Relaxed surfaces of Ra3Y4O9 (R-3)

Miller indices refer to the conventional cell with roughly a = 6.1 Å, c = 25.5 Å. A slab's termination, or an adsorbate's site, needn't be the most stable one. Unless it was free, the lattice is the bulk crystal's, which may come from another functional.

A (01-12) slab (27 O, 9 Ra and 12 Y atoms), relaxed in r2SCAN+rVV10 with the first 19 atoms held:
48
Lattice="6.1406 0 0 0 9.1965 0 0 0 30.0287" pbc="T T F"
O 3.412 1.277 12.255
O 0 7.146 12.867
Ra 3.07 7.146 12.867
O 2.728 3.82 13.479
Ra 0 4.433 13.654
Y 3.07 1.642 14.409
O 1.3 0.323 14.538
Y 0 7.679 15.011
O 4.499 0.094 15.085
O 1.535 6.121 15.32
O 4.605 6.121 15.32
O 4.712 2.952 15.556
Y 3.07 4.563 15.63
O 1.771 2.723 16.103
Y 0 1.405 16.231
Ra 3.07 7.809 16.986
O 0.342 8.423 17.162
Ra 0 5.096 17.774
O 3.07 5.096 17.774
O 2.716 8.878 7.967
Ra 0.155 9.18 8.231
O 5.946 5.756 8.64
Ra 3.149 6.418 8.71
Y 0.024 3.786 9.644
O 4.612 2.251 9.692
Y 3.127 0.557 9.914
O 1.507 2.177 10.078
O 4.644 8.144 10.292
O 1.545 8.227 10.499
Y 0.062 6.639 10.739
O 1.683 5.01 10.788
O 4.895 4.724 11.214
Y 3.11 3.395 11.337
Ra 0.027 0.692 12.084
O 5.836 1.858 18.391
Ra 3.08 2.416 18.581
Y 0.034 8.754 19.28
O 4.345 7.465 19.369
O 1.386 7.147 19.92
Y 3.051 5.535 20.019
O 1.663 0.825 20.256
O 1.492 4.04 20.309
O 4.78 4.167 20.268
Y 0.012 2.431 20.462
O 4.896 0.639 20.895
Y 3.171 8.531 20.931
Ra 6.064 5.956 21.799
O 3.475 6.65 21.953

A (01-12) slab (54 O, 18 Ra and 24 Y atoms), relaxed in r2SCAN+rVV10 with the first 40 atoms held:
96
Lattice="6.1406 0 0 0 18.393 0 0 0 30.6407" pbc="T T F"
O 3.412 1.277 12.255
O 3.412 10.473 12.255
O 0 7.146 12.867
Ra 3.07 7.146 12.867
O 0 16.343 12.867
Ra 3.07 16.343 12.867
O 2.728 3.82 13.479
O 2.728 13.016 13.479
Ra 0 4.433 13.654
Ra 0 13.63 13.654
Y 3.07 1.642 14.409
Y 3.07 10.838 14.409
O 1.3 0.323 14.538
O 1.3 9.519 14.538
Y 0 7.679 15.011
Y 0 16.876 15.011
O 4.499 0.094 15.085
O 4.499 9.291 15.085
O 1.535 6.121 15.32
O 4.605 6.121 15.32
O 1.535 15.318 15.32
O 4.605 15.318 15.32
O 4.712 2.952 15.556
Y 3.07 4.563 15.63
O 4.712 12.148 15.556
Y 3.07 13.76 15.63
O 1.771 2.723 16.103
O 1.771 11.92 16.103
Y 0 1.405 16.231
Y 0 10.601 16.231
Ra 3.07 7.809 16.986
Ra 3.07 17.006 16.986
O 0.342 8.423 17.162
O 0.342 17.62 17.162
Ra 0 5.096 17.774
O 3.07 5.096 17.774
Ra 0 14.293 17.774
O 3.07 14.293 17.774
O 5.798 1.77 18.386
O 5.798 10.966 18.386
O 2.683 18.128 7.956
Ra 0.137 0.063 8.25
O 5.806 5.645 8.686
O 5.87 14.907 8.653
Ra 3.134 15.641 8.654
Ra 3.191 6.262 8.926
Y 6.091 12.942 9.645
O 4.565 2.27 9.737
Y 6.12 3.785 9.727
O 4.374 11.618 9.721
Y 3.102 0.553 9.923
O 1.484 2.18 10.113
Y 3.099 9.851 10.187
O 1.442 11.453 10.347
O 4.605 17.336 10.286
O 4.48 8.12 10.384
O 1.642 8.201 10.393
O 1.488 17.473 10.478
Y 0.048 6.746 10.645
O 1.744 14.336 10.73
Y 0.048 15.84 10.717
O 1.65 5.029 10.8
O 4.802 4.802 11.217
Y 3.077 12.729 11.342
O 4.953 13.934 11.269
Y 3.084 3.38 11.36
Ra 0.01 0.676 12.103
Ra 0.015 9.874 12.055
Ra 3.061 2.37 18.537
Ra 3.056 11.566 18.586
Y 6.134 8.71 19.299
Y 6.127 18.059 19.281
O 4.258 7.505 19.372
O 4.409 16.637 19.424
O 1.42 16.41 19.841
Y 3.022 5.599 19.924
O 1.326 7.104 19.911
Y 3.022 14.693 19.996
O 1.582 3.967 20.163
O 1.428 13.238 20.248
O 1.628 9.986 20.293
O 4.731 13.319 20.257
O 4.605 4.103 20.355
O 1.587 0.866 20.528
Y 6.112 11.588 20.454
Y 6.109 2.493 20.718
O 4.646 0.777 20.903
O 4.837 9.822 20.919
Y 3.091 17.654 20.914
Y 3.12 8.497 20.995
Ra 6.02 15.177 21.714
Ra 6.077 5.799 21.987
O 3.341 6.532 21.988
O 3.404 15.794 21.955
Ra 2.934 2.983 22.391
O 0.387 3.311 22.685

A (02-27) slab (45 O, 15 Ra and 20 Y atoms), relaxed in r2SCAN+rVV10 with the first 18 atoms held:
80
Lattice="6.1406 0 0 3.0703 21.0237 0 0 0 25.5274" pbc="T T F"
O 4.499 7.371 11.128
O 4.712 10.04 12.253
Y 6.141 8.378 12.549
Ra 3.07 5.487 12.631
O 8.869 20.311 12.582
O 1.771 9.69 12.731
Y 3.07 11.59 12.701
O 3.07 2.665 12.764
Ra 6.141 2.665 12.764
O 4.605 13.177 12.764
O 7.676 13.177 12.764
Y 6.141 14.764 12.826
O 7.44 16.664 12.796
O 6.483 6.043 12.945
Ra 6.141 20.867 12.896
Y 3.07 17.976 12.979
O 4.499 16.314 13.274
O 4.712 18.983 14.399
O 2.695 2.198 8.332
O 5.826 6.127 8.445
Ra 6.096 8.617 8.434
O 7.487 12.88 8.355
Ra 6.202 2.943 8.519
Y 3.053 11.678 8.465
Y 6.134 14.704 8.462
O 4.255 19.834 8.519
O 3.557 9.311 8.631
O 4.61 16.347 8.603
Y 3.083 17.825 8.573
Y 2.913 0.007 8.744
O 4.537 13.091 8.75
O 7.69 16.317 8.665
Ra 3.149 5.997 8.837
O 7.53 19.58 9.146
O 4.968 1.352 10.253
Ra 6.153 17.571 10.439
Y 3.045 20.46 10.38
Y 3.122 2.614 10.507
O 1.486 4.198 10.458
O 4.503 4.36 10.504
O 1.325 7.707 10.547
O 2.693 11.294 10.501
Ra 3.079 14.778 10.501
O 1.953 0.591 10.641
O 6.17 14.765 10.612
Y 6.14 5.818 10.664
Ra 6.145 11.996 10.753
O 3.342 18.13 10.778
Y 3.087 9.099 10.87
O 5.869 8.223 14.749
Y 6.124 17.254 14.658
Ra 3.066 14.358 14.774
O 4.187 4.739 14.887
O 3.041 11.589 14.915
Y 3.071 20.536 14.863
O 1.637 0.97 15.023
Y 3.018 2.716 15.02
Ra 6.132 11.575 15.026
O 6.518 15.06 15.026
O 7.886 18.647 14.98
O 4.655 1.132 15.069
Y 6.166 5.893 15.147
Ra 3.058 8.783 15.088
O 1.172 3.978 15.275
O 1.681 6.773 16.381
Ra 6.062 20.357 16.69
Y 3.228 5.323 16.783
O 4.674 13.263 16.777
O 1.521 10.037 16.863
O 4.601 10.007 16.924
O 5.654 17.042 16.897
Ra 6.08 2.387 17.008
O 4.956 6.52 17.008
Y 6.128 8.528 16.955
Y 3.077 11.65 17.066
Y 6.158 14.675 17.063
Ra 3.115 17.737 17.094
O 3.385 20.227 17.083
O 3.446 3.132 17.196
O 7.864 13.474 17.172

A (10-17) slab (36 O, 12 Ra and 16 Y atoms), relaxed in r2SCAN+rVV10 with the first 26 atoms held:
64
Lattice="6.1406 0 0 -3.0703 15.0326 0 0 0 27.9276" pbc="T T F"
O 0.342 8.854 12.083
Y 0 11.038 12.162
Ra 3.07 0.221 12.277
Y 0 6.597 12.375
O 0 4.39 12.463
Ra 3.07 4.39 12.463
Y 0 2.182 12.55
Ra 3.07 8.558 12.648
Y 3.07 12.774 12.763
O 2.728 14.958 12.843
O -1.771 10.897 13.48
O 1.429 11.386 13.814
O 1.535 6.584 13.964
O 4.605 6.584 13.964
O 1.642 1.783 14.113
O 4.841 2.272 14.448
O 3.412 13.244 15.085
Y 0 0.395 15.164
Ra 0 4.611 15.279
Y 3.07 10.987 15.377
Ra 0 8.779 15.465
O 3.07 8.779 15.465
Y 3.07 6.572 15.552
Ra 0 12.948 15.65
Y 3.07 2.131 15.765
O 2.728 4.315 15.845
Ra 3.622 10.343 8.07
O -1.258 7.761 8.373
O 2.262 12.621 8.425
O 3.167 4.31 8.972
O 2.166 8.609 8.974
Y 3.2 6.647 9.232
O -0.109 14.962 9.265
Y 3.085 2.168 9.447
Y 0.423 12.725 9.446
Ra -0.034 4.415 9.657
Y 0.215 8.448 9.756
O -0.363 10.659 9.798
Ra -2.852 14.596 9.773
O 1.266 6.449 10.493
O 1.502 2.19 10.835
O 4.579 2.166 10.916
O 4.375 6.543 10.997
O 1.472 12.697 11.292
O -1.342 13.001 11.432
O 4.388 0.139 16.459
O 1.576 0.509 16.742
O -1.32 6.635 16.938
O -1.38 10.881 16.891
O 1.695 11.078 17.19
O 1.779 6.731 17.419
O 3.459 2.584 18.076
Y 2.813 4.739 18.156
Ra 3.204 13.572 18.18
Ra 3.143 8.743 18.266
Y 3.342 0.366 18.374
Y 0.017 10.98 18.46
O -0.264 13.177 18.612
Y -0.138 6.527 18.696
O 0.879 4.569 18.975
O -0.106 8.849 18.967
O 5.113 0.391 19.507
O 4.282 5.439 19.565
Ra 5.401 2.974 20.001

A (01-15) slab (54 O, 18 Ra and 24 Y atoms), relaxed in r2SCAN+rVV10 with the first 36 atoms held:
96
Lattice="6.1406 0 0 0 24.5409 0 0 0 26.9529" pbc="T T F"
Ra 0 8.429 11.638
O 3.07 8.429 11.638
O 0 20.7 11.638
Ra 3.07 20.7 11.638
Ra 3.07 11.231 12.001
Ra 0 23.501 12.001
Y 3.07 1.821 12.425
O 1.642 3.509 12.425
O 0.342 11.723 12.407
Y 0 14.091 12.425
O 4.712 15.78 12.425
O 3.412 23.993 12.407
O 4.841 3.081 12.835
O 1.771 15.352 12.835
Y 0 4.957 13.137
Y 3.07 17.227 13.137
O 1.535 6.509 13.476
O 4.605 6.509 13.476
O 1.535 18.779 13.476
O 4.605 18.779 13.476
Y 3.07 8.06 13.816
Y 0 20.331 13.816
O 4.37 9.936 14.118
O 1.3 22.206 14.118
O 2.728 1.294 14.546
O 1.429 9.508 14.528
Y 0 11.196 14.528
O 5.798 13.564 14.546
O 4.499 21.778 14.528
Y 3.07 23.466 14.528
Ra 0 1.786 14.952
Ra 3.07 14.057 14.952
O 0 4.588 15.315
Ra 3.07 4.588 15.315
Ra 0 16.858 15.315
O 3.07 16.858 15.315
O 2.693 0.487 8.045
Ra 0.094 0.148 8.379
Ra 3.024 2.815 8.49
Ra 5.832 14.804 8.541
O 0.434 3.523 8.752
O 3.681 15.939 8.803
Y 6.106 5.791 8.995
O 4.351 6.941 9.039
Y 3.013 18.103 9.009
O 1.194 19.158 8.999
Y 3.064 8.711 9.513
Y 6.117 20.956 9.509
O 1.42 7.178 9.552
O 4.402 19.521 9.611
O 4.823 22.804 9.657
O 1.647 10.395 9.914
O 1.499 22.595 9.868
Y 3.085 24.072 10.002
O 4.671 10.238 10.071
Y 0.04 11.694 10.237
O 4.403 1.53 10.376
O 1.233 13.867 10.371
O 4.643 13.501 10.612
O 1.438 1.122 10.764
Y 3.051 15.072 10.822
Y 0.009 2.819 10.872
O 2.625 17.348 10.942
O 5.751 5.106 10.952
Ra 3.057 5.667 11.269
Ra 6.108 17.918 11.279
Ra 0.032 7.37 15.674
Ra 3.083 19.621 15.684
O 3.516 7.94 16.011
O 0.39 20.182 16.001
Y 3.089 10.215 16.131
Y 6.132 22.468 16.081
O 4.702 24.166 16.189
O 1.498 11.787 16.341
O 4.908 11.421 16.582
O 1.737 23.758 16.576
Y 6.101 13.594 16.716
O 1.47 15.049 16.882
Y 3.056 1.216 16.951
O 4.494 14.893 17.039
O 4.641 2.692 17.085
O 1.318 2.483 17.296
O 1.738 5.767 17.342
Y 0.024 4.331 17.443
Y 3.077 16.577 17.439
O 4.72 18.11 17.401
Y 3.128 7.185 17.944
O 1.789 18.346 17.913
O 4.947 6.129 17.954
Y 0.034 19.496 17.958
O 2.459 9.348 18.15
O 5.707 21.764 18.201
Ra 0.309 10.483 18.412
Ra 3.116 22.472 18.463
Ra 6.047 0.599 18.574
O 3.447 0.26 18.908

A (0001) slab (18 O, 6 Ra and 8 Y atoms), relaxed in r2SCAN+rVV10 with the first 12 atoms held:
32
Lattice="6.1406 0 0 -3.0703 5.3179 0 0 0 32.4075" pbc="T T F"
Y 0 3.545 13.279
Ra 3.07 1.773 14.161
O 0.342 1.847 14.795
O -1.642 4.098 14.795
O 1.3 4.691 14.795
Y 0 0 15.962
Y 0 3.545 16.446
O -0.342 1.698 17.613
O 1.771 4.173 17.613
O -1.429 4.765 17.613
Ra 3.07 1.773 18.247
Y 0 0 19.128
Y 0 0 8.332
O 1.689 0.536 9.292
O 4.832 1.195 9.292
O 2.69 3.587 9.292
Ra 0 3.545 9.836
Y 3.07 1.773 10.581
O 3.249 0.01 11.971
O 1.454 2.499 11.971
O 4.508 2.809 11.971
Ra 0 0 12.097
Ra 0 3.545 20.31
O 1.633 0.737 20.437
O 4.686 1.046 20.437
O 2.892 3.535 20.437
Y 3.07 1.773 21.826
Ra 0 0 22.572
O 1.309 2.35 23.116
O -1.689 3.01 23.116
O 0.381 5.276 23.116
Y 0 3.545 24.075

A (01-12) slab (45 O, 15 Ra and 20 Y atoms), relaxed in r2SCAN+rVV10 with the first 31 atoms held:
80
Lattice="6.1406 0 0 0 9.1965 0 0 0 39.8425" pbc="T T F"
O 4.499 0.094 15.085
O 1.535 6.121 15.32
O 4.605 6.121 15.32
O 4.712 2.952 15.556
Y 3.07 4.563 15.63
O 1.771 2.723 16.103
Y 0 1.405 16.231
Ra 3.07 7.809 16.986
O 0.342 8.423 17.162
Ra 0 5.096 17.774
O 3.07 5.096 17.774
O 5.798 1.77 18.386
Ra 3.07 2.383 18.561
Y 0 8.788 19.316
O 4.37 7.469 19.445
Y 3.07 5.629 19.918
O 1.429 7.241 19.992
O 1.535 4.071 20.227
O 4.605 4.071 20.227
O 1.642 0.902 20.463
Y 0 2.513 20.537
O 4.841 0.673 21.01
Y 3.07 8.551 21.138
Ra 0 5.759 21.893
O 3.412 6.373 22.069
O 0 3.046 22.681
Ra 3.07 3.046 22.681
O 2.728 8.916 23.293
Ra 0 0.333 23.468
Y 3.07 6.738 24.223
O 1.3 5.419 24.352
O 2.685 8.822 7.95
Ra 0.129 9.059 8.197
O 5.948 5.768 8.65
Ra 3.13 6.378 8.738
Y 0.019 3.769 9.635
O 4.598 2.235 9.694
Y 3.106 0.547 9.877
O 1.506 2.174 10.06
O 4.62 8.122 10.28
O 1.523 8.213 10.503
O 1.671 4.991 10.798
Y 0.043 6.618 10.771
O 4.906 4.684 11.219
Y 3.104 3.377 11.337
Ra 0.019 0.71 12.051
O 3.353 1.193 12.222
O 6.01 7.199 12.874
Ra 3.093 7.335 12.86
O 2.742 3.745 13.48
Ra 0.022 4.447 13.688
Y 3.067 1.637 14.399
O 1.3 0.315 14.532
Y 6.134 7.683 15.017
Y 6.129 3.575 24.822
O 4.497 5.188 24.893
O 4.588 2.023 25.144
O 1.521 2.006 25.17
O 4.724 8.052 25.347
Y 3.07 0.45 25.473
O 1.801 7.798 25.923
Y 0.015 6.516 26.022
Ra 3.051 3.665 26.8
O 0.339 4.388 26.931
Ra 6.137 0.964 27.634
O 3.082 0.923 27.656
O 5.863 6.998 28.199
Ra 3.081 7.478 28.417
Y 0.029 4.656 29.062
O 4.377 3.317 29.187
O 1.402 3.042 29.671
Y 3.052 1.404 29.866
O 4.781 0.057 30.136
O 1.637 5.9 30.091
O 1.481 9.131 30.167
Y 0.008 7.518 30.294
O 4.862 5.733 30.649
Y 3.158 4.409 30.719
Ra 6.063 1.884 31.599
O 3.443 2.558 31.782

A (01-12) slab (90 O, 30 Ra and 40 Y atoms), relaxed in r2SCAN+rVV10 with the first 60 atoms held:
160
Lattice="6.1406 0 0 0 18.393 0 0 0 40.4545" pbc="T T F"
O 4.712 2.952 15.556
Y 3.07 4.563 15.63
O 4.712 12.148 15.556
Y 3.07 13.76 15.63
O 1.771 2.723 16.103
O 1.771 11.92 16.103
Y 0 1.405 16.231
Y 0 10.601 16.231
Ra 3.07 7.809 16.986
Ra 3.07 17.006 16.986
O 0.342 8.423 17.162
O 0.342 17.62 17.162
Ra 0 5.096 17.774
O 3.07 5.096 17.774
Ra 0 14.293 17.774
O 3.07 14.293 17.774
O 5.798 1.77 18.386
O 5.798 10.966 18.386
Ra 3.07 2.383 18.561
Ra 3.07 11.58 18.561
Y 0 8.788 19.316
Y 0 17.984 19.316
O 4.37 7.469 19.445
O 4.37 16.666 19.445
Y 3.07 5.629 19.918
Y 3.07 14.826 19.918
O 1.429 7.241 19.992
O 1.429 16.437 19.992
O 1.535 4.071 20.227
O 4.605 4.071 20.227
O 1.535 13.268 20.227
O 4.605 13.268 20.227
O 1.642 0.902 20.463
Y 0 2.513 20.537
O 1.642 10.098 20.463
Y 0 11.71 20.537
O 4.841 0.673 21.01
O 4.841 9.87 21.01
Y 3.07 8.551 21.138
Y 3.07 17.748 21.138
Ra 0 5.759 21.893
Ra 0 14.956 21.893
O 3.412 6.373 22.069
O 3.412 15.569 22.069
O 0 3.046 22.681
Ra 3.07 3.046 22.681
O 0 12.243 22.681
Ra 3.07 12.243 22.681
O 2.728 8.916 23.293
O 2.728 18.112 23.293
Ra 0 0.333 23.468
Ra 0 9.53 23.468
Y 3.07 6.738 24.223
Y 3.07 15.934 24.223
O 1.3 5.419 24.352
O 1.3 14.616 24.352
Y 0 3.579 24.824
Y 0 12.776 24.824
O 4.499 5.191 24.899
O 4.499 14.387 24.899
O 2.626 18.063 7.952
Ra 0.087 18.345 8.236
O 5.809 5.594 8.652
O 5.876 14.923 8.683
Ra 3.097 15.596 8.685
Ra 3.174 6.21 8.905
Y 6.088 3.762 9.732
O 4.393 11.606 9.745
Y 6.1 12.936 9.663
O 4.531 2.24 9.79
Y 3.055 0.533 9.898
O 1.462 2.169 10.086
Y 3.098 9.831 10.145
O 4.467 8.091 10.279
O 1.638 8.177 10.315
O 1.467 11.458 10.316
O 4.566 17.314 10.267
O 1.45 17.461 10.517
Y 0.036 6.748 10.58
O 1.598 4.995 10.838
O 1.739 14.334 10.787
Y 0.009 15.822 10.77
O 4.736 4.814 11.19
O 4.979 13.885 11.307
Y 3.048 3.345 11.36
Y 3.083 12.713 11.369
Ra 0.018 9.882 12.012
Ra 6.114 0.699 12.098
O 3.384 10.348 12.231
O 3.3 1.184 12.251
Ra 3.094 7.11 12.805
O 6.09 7.205 12.785
Ra 3.052 16.558 12.846
O 5.931 16.425 12.88
O 2.731 3.764 13.49
O 2.741 12.925 13.511
Ra 0.009 4.488 13.627
Ra 0.031 13.636 13.722
Y 3.054 1.637 14.422
Y 3.062 10.816 14.413
O 1.285 0.32 14.544
O 1.259 9.55 14.512
Y 6.136 7.697 14.971
Y 6.127 16.874 15.025
O 4.484 0.09 15.094
O 4.485 9.285 15.118
O 1.604 15.37 15.234
O 1.538 6.13 15.27
O 4.614 6.12 15.296
O 4.68 15.271 15.447
O 4.531 2.068 25.008
O 1.467 1.969 25.221
O 1.532 11.209 25.184
O 4.597 11.219 25.159
O 4.726 8.054 25.337
Y 3.084 0.465 25.429
O 4.727 17.249 25.361
Y 3.075 9.642 25.483
O 1.812 7.789 25.942
O 1.785 17.019 25.91
Y 0.009 6.523 26.041
Y 0.016 15.702 26.032
Ra 3.04 3.703 26.732
Ra 3.062 12.851 26.828
O 0.33 4.414 26.943
O 0.339 13.575 26.964
Ra 0.018 0.781 27.608
O 3.28 0.914 27.574
Ra 6.117 10.229 27.65
O 3.121 10.134 27.67
O 5.827 6.991 28.224
O 5.911 16.155 28.204
Ra 3.052 7.457 28.443
Ra 3.097 16.64 28.356
O 4.232 3.454 29.147
Y 6.128 4.626 29.085
Y 0.022 13.994 29.095
O 4.475 12.525 29.264
O 1.472 12.344 29.617
Y 3.061 1.517 29.684
O 1.331 3.005 29.667
Y 3.035 10.591 29.875
O 1.62 18.271 29.938
O 1.603 5.881 30.139
O 1.432 9.162 30.139
O 4.645 0.025 30.187
O 4.744 9.248 30.176
Y 6.113 7.508 30.309
O 1.608 15.17 30.368
Y 0.015 16.806 30.556
O 4.818 5.733 30.709
Y 3.123 13.577 30.722
O 4.68 15.099 30.665
Y 3.111 4.403 30.791
Ra 6.037 11.129 31.55
Ra 6.114 1.743 31.769
O 3.335 2.416 31.772
O 3.402 11.745 31.803
Ra 2.983 17.387 32.218
O 0.444 17.669 32.503
